Relaxed structures: SrHfO3/Sr0.5Pb0.5HfO3 on SrHfO3(001)

Each layer is strained to the substrate's lattice, and an alloy is one ordered cell. In a superlattice, the layers' middles were held while the interfaces relaxed.

Bulk Sr0.5Pb0.5HfO3, strained in its (001) plane, started from a⁻a⁻c⁻ tilts (Sr0.5Pb0.5HfO3), relaxed in r2SCAN:
{"group": "P2/c", "cell": {"a": 5.78, "b": 5.78, "c": 8.258, "beta": 90.32}, "sites": [["Hf", "2c", 0, 0.5, 0], ["Hf", "2d", 0.5, 0, 0], ["O", "2e", 0, 0.4496, 0.25], ["O", "2f", 0.5, 0.0482, 0.25], ["O", "4g", 0.2106, 0.2107, 0.5233], ["O", "4g", 0.295, 0.2955, 0.9793], ["Pb", "2e", 0, 0.0091, 0.25], ["Sr", "2f", 0.5, 0.4961, 0.25]]}
